Relaxed surfaces of AlZr3N2 (P63/mmc)

Miller indices refer to the conventional cell with roughly a = 3.2 Å, c = 19.8 Å. A slab's termination, or an adsorbate's site, needn't be the most stable one. Unless it was free, the lattice is the bulk crystal's, which may come from another functional.

A (10-10) slab (6 Al, 12 N and 18 Zr atoms), relaxed in RPBE:
36
Lattice="3.2534 0 0 0 19.9367 0 0 0 26.27" pbc="T T F"
Al 0 4.984 7.954
Zr 1.627 2.586 8.621
Zr 1.627 7.382 8.621
N 0 1.275 9.34
N 0 8.693 9.34
Zr 1.627 0.101 10.437
Al 1.627 4.984 10.401
Zr 1.627 9.868 10.437
N 0 11.339 11.189
N 0 18.566 11.189
Zr 0 2.697 11.282
Zr 0 7.271 11.282
Zr 1.627 12.499 12.161
Zr 1.627 17.406 12.161
N 1.627 1.352 12.255
N 1.627 8.616 12.255
Zr 0 0 13.135
Zr 0 9.968 13.135
Al 0 14.953 13.107
Al 0 4.984 13.163
N 1.627 11.32 14.016
N 1.627 18.585 14.016
Zr 1.627 2.53 14.109
Zr 1.627 7.438 14.109
Zr 0 12.665 14.988
Zr 0 17.24 14.988
N 0 1.371 15.081
N 0 8.598 15.081
Zr 1.627 10.069 15.834
Zr 1.627 19.836 15.834
Al 1.627 14.953 15.869
N 0 11.243 16.93
N 0 18.662 16.93
Zr 1.627 12.554 17.649
Zr 1.627 17.351 17.649
Al 0 14.953 18.316

A (10-10) slab with CO added as an adsorbate (12 Al, 1 C, 24 N, 1 O and 36 Zr atoms), relaxed in RPBE with the first 56 atoms held:
74
Lattice="6.5068 0 0 0 19.9367 0 0 0 26.27" pbc="T T F"
Al 0 4.984 6.704
Al 3.253 4.984 6.704
Zr 1.627 2.586 7.371
Zr 4.88 2.586 7.371
Zr 1.627 7.382 7.371
Zr 4.88 7.382 7.371
N 0 1.275 8.09
N 3.253 1.275 8.09
N 0 8.693 8.09
N 3.253 8.693 8.09
Zr 1.627 0.101 9.187
Zr 4.88 0.101 9.187
Al 1.627 4.984 9.151
Al 4.88 4.984 9.151
Zr 1.627 9.868 9.187
Zr 4.88 9.868 9.187
N 0 11.339 9.939
N 3.253 11.339 9.939
N 0 18.566 9.939
N 3.253 18.566 9.939
Zr 0 2.697 10.032
Zr 3.253 2.697 10.032
Zr 0 7.271 10.032
Zr 3.253 7.271 10.032
Zr 1.627 12.499 10.911
Zr 4.88 12.499 10.911
Zr 1.627 17.406 10.911
Zr 4.88 17.406 10.911
N 1.627 1.352 11.005
N 4.88 1.352 11.005
N 1.627 8.616 11.005
N 4.88 8.616 11.005
Zr 0 0 11.885
Zr 3.253 0 11.885
Al 0 4.984 11.913
Al 3.253 4.984 11.913
Zr 0 9.968 11.885
Zr 3.253 9.968 11.885
Al 0 14.953 11.857
Al 3.253 14.953 11.857
N 1.627 11.32 12.766
N 4.88 11.32 12.766
N 1.627 18.585 12.766
N 4.88 18.585 12.766
Zr 1.627 2.53 12.859
Zr 4.88 2.53 12.859
Zr 1.627 7.438 12.859
Zr 4.88 7.438 12.859
Zr 0 12.665 13.738
Zr 3.253 12.665 13.738
Zr 0 17.24 13.738
Zr 3.253 17.24 13.738
N 0 1.371 13.831
N 3.253 1.371 13.831
N 0 8.598 13.831
N 3.253 8.598 13.831
Zr 1.633 10.076 14.575
Zr 4.871 10.078 14.569
Al 1.58 14.928 14.619
Al 4.921 14.952 14.573
Zr 1.625 19.835 14.583
Zr 4.876 19.847 14.573
N 0.015 11.258 15.566
N 3.237 11.254 15.662
N 3.233 18.685 15.681
N 6.506 18.669 15.662
Zr 1.606 17.342 16.391
Zr 4.862 17.4 16.385
Zr 4.945 12.539 16.53
Zr 1.568 12.519 16.564
Al 3.291 14.994 16.911
Al 6.373 15.052 17.048
C 6.372 12.937 18.063
O 0.935 12.739 18.738

A (10-10) slab with CO added as an adsorbate (12 Al, 1 C, 24 N, 1 O and 36 Zr atoms), relaxed in RPBE with the first 56 atoms held:
74
Lattice="6.5068 0 0 0 19.9367 0 0 0 26.27" pbc="T T F"
Al 0 4.984 6.704
Al 3.253 4.984 6.704
Zr 1.627 2.586 7.371
Zr 4.88 2.586 7.371
Zr 1.627 7.382 7.371
Zr 4.88 7.382 7.371
N 0 1.275 8.09
N 3.253 1.275 8.09
N 0 8.693 8.09
N 3.253 8.693 8.09
Zr 1.627 0.101 9.187
Zr 4.88 0.101 9.187
Al 1.627 4.984 9.151
Al 4.88 4.984 9.151
Zr 1.627 9.868 9.187
Zr 4.88 9.868 9.187
N 0 11.339 9.939
N 3.253 11.339 9.939
N 0 18.566 9.939
N 3.253 18.566 9.939
Zr 0 2.697 10.032
Zr 3.253 2.697 10.032
Zr 0 7.271 10.032
Zr 3.253 7.271 10.032
Zr 1.627 12.499 10.911
Zr 4.88 12.499 10.911
Zr 1.627 17.406 10.911
Zr 4.88 17.406 10.911
N 1.627 1.352 11.005
N 4.88 1.352 11.005
N 1.627 8.616 11.005
N 4.88 8.616 11.005
Zr 0 0 11.885
Zr 3.253 0 11.885
Al 0 4.984 11.913
Al 3.253 4.984 11.913
Zr 0 9.968 11.885
Zr 3.253 9.968 11.885
Al 0 14.953 11.857
Al 3.253 14.953 11.857
N 1.627 11.32 12.766
N 4.88 11.32 12.766
N 1.627 18.585 12.766
N 4.88 18.585 12.766
Zr 1.627 2.53 12.859
Zr 4.88 2.53 12.859
Zr 1.627 7.438 12.859
Zr 4.88 7.438 12.859
Zr 0 12.665 13.738
Zr 3.253 12.665 13.738
Zr 0 17.24 13.738
Zr 3.253 17.24 13.738
N 0 1.371 13.831
N 3.253 1.371 13.831
N 0 8.598 13.831
N 3.253 8.598 13.831
Zr 1.627 10.07 14.572
Zr 4.88 10.066 14.575
Al 4.88 14.943 14.569
Al 1.627 14.952 14.554
Zr 1.627 19.844 14.576
Zr 4.88 19.836 14.584
N 3.265 11.247 15.661
N 6.495 11.247 15.661
N 3.258 18.674 15.675
N 6.502 18.674 15.675
Zr 4.88 12.531 16.406
Zr 4.88 17.345 16.382
Zr 1.627 17.379 16.385
Zr 1.627 12.538 16.48
Al 0.021 14.986 16.957
Al 3.232 14.986 16.957
C 1.627 13.281 18.579
O 1.627 13.535 19.729
